Relaxed crystal structures

Mo3GeSi5 (P-4m2), relaxed in r2SCAN:
{"group": "P-4m2", "cell": {"a": 4.557, "c": 23.638}, "sites": [["Mo", "1a", 0, 0, 0], ["Mo", "1b", 0.5, 0.5, 0], ["Si", "2g", 0, 0.5, 0.0541], ["Si", "2g", 0, 0.5, 0.9458], ["Ge", "2e", 0, 0, 0.1119], ["Si", "2f", 0.5, 0.5, 0.1125], ["Mo", "2g", 0, 0.5, 0.1674], ["Mo", "2g", 0, 0.5, 0.8325], ["Si", "2e", 0, 0, 0.2226], ["Si", "2f", 0.5, 0.5, 0.2216], ["Si", "2g", 0, 0.5, 0.2774], ["Si", "2g", 0, 0.5, 0.7216], ["Mo", "2e", 0, 0, 0.3326], ["Mo", "2f", 0.5, 0.5, 0.3325], ["Ge", "2g", 0, 0.5, 0.3883], ["Si", "2g", 0, 0.5, 0.6126], ["Si", "2e", 0, 0, 0.4458], ["Si", "2f", 0.5, 0.5, 0.4458], ["Mo", "2g", 0, 0.5, 0.5013]]}

Cr7Ge (P-4m2), relaxed in r2SCAN:
{"group": "P-4m2", "cell": {"a": 5.942, "c": 8.916}, "sites": [["Ge", "1a", 0, 0, 0], ["Ge", "2g", 0, 0.5, 0.3318], ["Cr", "1b", 0.5, 0.5, 0], ["Cr", "2g", 0, 0.5, -0.0004], ["Cr", "2e", 0, 0, 0.3332], ["Cr", "2f", 0.5, 0.5, 0.3334], ["Cr", "2g", 0, 0.5, 0.6651], ["Cr", "8l", 0.2553, 0.2498, 0.1667], ["Cr", "4i", 0.2501, 0.2501, 0.5]]}

Cr7Ge (P-4m2), relaxed in PBEsol:
{"group": "P-4m2", "cell": {"a": 5.722, "c": 8.493}, "sites": [["Ge", "1a", 0, 0, 0], ["Ge", "2g", 0, 0.5, 0.329], ["Cr", "1b", 0.5, 0.5, 0], ["Cr", "2g", 0, 0.5, 0.0015], ["Cr", "2e", 0, 0, 0.3313], ["Cr", "2f", 0.5, 0.5, 0.3334], ["Cr", "2g", 0, 0.5, 0.663], ["Cr", "8l", 0.2626, 0.2494, 0.1664], ["Cr", "4i", 0.2494, 0.2494, 0.5]]}

Cr25Ge3 (P-4m2), relaxed in r2SCAN:
{"group": "P-4m2", "cell": {"a": 4.186, "c": 20.806}, "sites": [["Ge", "1a", 0, 0, 0], ["Cr", "1b", 0.5, 0.5, 0], ["Cr", "2g", 0, 0.5, 0.0732], ["Cr", "2g", 0, 0.5, 0.9268], ["Cr", "2e", 0, 0, 0.1427], ["Cr", "2f", 0.5, 0.5, 0.1433], ["Cr", "2g", 0, 0.5, 0.2144], ["Cr", "2g", 0, 0.5, 0.7863], ["Cr", "2e", 0, 0, 0.284], ["Cr", "2f", 0.5, 0.5, 0.2841], ["Ge", "2g", 0, 0.5, 0.3575], ["Cr", "2g", 0, 0.5, 0.6432], ["Cr", "2e", 0, 0, 0.4306], ["Cr", "2f", 0.5, 0.5, 0.4305], ["Cr", "2g", 0, 0.5, 0.4992]]}

Hf2Al5Ge (P-4m2), relaxed in r2SCAN:
{"group": "P-4m2", "cell": {"a": 3.907, "c": 8.816}, "sites": [["Ge", "1a", 0, 0, 0], ["Al", "1b", 0.5, 0.5, 0], ["Al", "1c", 0.5, 0.5, 0.5], ["Al", "1d", 0, 0, 0.5], ["Hf", "2g", 0, 0.5, 0.7546], ["Al", "2g", 0, 0.5, 0.2684]]}

Li4Ga3AlGe4 (P-4m2), relaxed in r2SCAN:
{"group": "P-4m2", "cell": {"a": 4.214, "c": 11.905}, "sites": [["Al", "1a", 0, 0, 0], ["Ga", "2f", 0.5, 0.5, 0.2504], ["Ga", "1d", 0, 0, 0.5], ["Ge", "2g", 0, 0.5, 0.1247], ["Ge", "2g", 0, 0.5, 0.6247], ["Li", "1b", 0.5, 0.5, 0], ["Li", "2e", 0, 0, 0.2502], ["Li", "1c", 0.5, 0.5, 0.5]]}

Li2InAlGe2 (P-4m2), relaxed in r2SCAN:
{"group": "P-4m2", "cell": {"a": 4.343, "c": 6.132}, "sites": [["Al", "1a", 0, 0, 0], ["In", "1c", 0.5, 0.5, 0.5], ["Ge", "2g", 0, 0.5, 0.2331], ["Li", "1b", 0.5, 0.5, 0], ["Li", "1d", 0, 0, 0.5]]}

Li3Ga3Ge2Si (P-4m2), relaxed in r2SCAN:
{"group": "P-4m2", "cell": {"a": 4.186, "c": 17.756}, "sites": [["Ge", "1a", 0, 0, 0], ["Si", "2f", 0.5, 0.5, 0.166], ["Ge", "2e", 0, 0, 0.3321], ["Ge", "1c", 0.5, 0.5, 0.5], ["Ga", "2g", 0, 0.5, 0.0848], ["Ga", "2g", 0, 0.5, 0.7527], ["Ga", "2g", 0, 0.5, 0.4161], ["Li", "2g", 0, 0.5, 0.9181], ["Li", "2g", 0, 0.5, 0.25], ["Li", "2g", 0, 0.5, 0.5842]]}

W3GeSi5 (P-4m2), relaxed in r2SCAN:
{"group": "P-4m2", "cell": {"a": 4.569, "c": 23.598}, "sites": [["W", "1a", 0, 0, 0], ["W", "1b", 0.5, 0.5, 0], ["Si", "2g", 0, 0.5, 0.0544], ["Si", "2g", 0, 0.5, 0.9456], ["Ge", "2e", 0, 0, 0.1117], ["Si", "2f", 0.5, 0.5, 0.1124], ["W", "2g", 0, 0.5, 0.1674], ["W", "2g", 0, 0.5, 0.8324], ["Si", "2e", 0, 0, 0.2227], ["Si", "2f", 0.5, 0.5, 0.2218], ["Si", "2g", 0, 0.5, 0.2773], ["Si", "2g", 0, 0.5, 0.7218], ["W", "2e", 0, 0, 0.3326], ["W", "2f", 0.5, 0.5, 0.3324], ["Ge", "2g", 0, 0.5, 0.3885], ["Si", "2g", 0, 0.5, 0.6125], ["Si", "2e", 0, 0, 0.4456], ["Si", "2f", 0.5, 0.5, 0.4455], ["W", "2g", 0, 0.5, 0.5014]]}

Li4Ga3AlGe4 (P-4m2), relaxed in PBEsol:
{"group": "P-4m2", "cell": {"a": 4.206, "c": 11.871}, "sites": [["Al", "1a", 0, 0, 0], ["Ga", "2f", 0.5, 0.5, 0.2505], ["Ga", "1d", 0, 0, 0.5], ["Ge", "2g", 0, 0.5, 0.1248], ["Ge", "2g", 0, 0.5, 0.6247], ["Li", "1b", 0.5, 0.5, 0], ["Li", "2e", 0, 0, 0.2501], ["Li", "1c", 0.5, 0.5, 0.5]]}

Li4Ga3AlGe4 (P63mc), relaxed in r2SCAN:
{"group": "P6_3mc", "cell": {"a": 8.36, "c": 6.803}, "sites": [["Ga", "6c", 0.1668, 0.8332, 0], ["Al", "2b", "1/3", "2/3", 0.4968], ["Ge", "6c", 0.1663, 0.8337, 0.3842], ["Ge", "2b", "1/3", "2/3", 0.8802], ["Li", "2a", 0, 0, 0.2064], ["Li", "6c", 0.4977, 0.5023, 0.2084]]}

Li4Ga3AlGe4 (I-42m), relaxed in r2SCAN:
{"group": "I-42m", "cell": {"a": 5.958, "c": 11.912}, "sites": [["Al", "2a", 0, 0, 0], ["Ga", "2b", 0, 0, 0.5], ["Ga", "4d", 0, 0.5, 0.25], ["Ge", "8i", 0.2491, 0.2491, 0.1248], ["Li", "4c", 0, 0.5, 0], ["Li", "4e", 0, 0, 0.2528]]}
